Relaxed crystal structures

K2InSb (Pbcm), relaxed in r2SCAN:
{"group": "Pbcm", "cell": {"a": 6.996, "b": 13.732, "c": 5.954}, "sites": [["K", "4d", 0.079, 0.161, 0.25], ["K", "4d", 0.3265, 0.4772, 0.25], ["In", "4c", 0.5792, 0.25, 0], ["Sb", "4d", 0.1818, 0.8935, 0.25]]}

K2InSb (Cmcm), relaxed in r2SCAN:
{"group": "Cmcm", "cell": {"a": 10.61, "b": 9.132, "c": 5.992}, "sites": [["K", "8g", 0.1763, 0.6497, 0.25], ["In", "4a", 0, 0, 0], ["Sb", "4c", 0, 0.301, 0.25]]}

Zr2BSb (P63/mmc), relaxed in r2SCAN:
{"group": "P6_3/mmc", "cell": {"a": 3.559, "c": 13.979}, "sites": [["Zr", "4f", "1/3", "2/3", 0.5925], ["B", "2a", 0, 0, 0], ["Sb", "2c", "1/3", "2/3", 0.25]]}
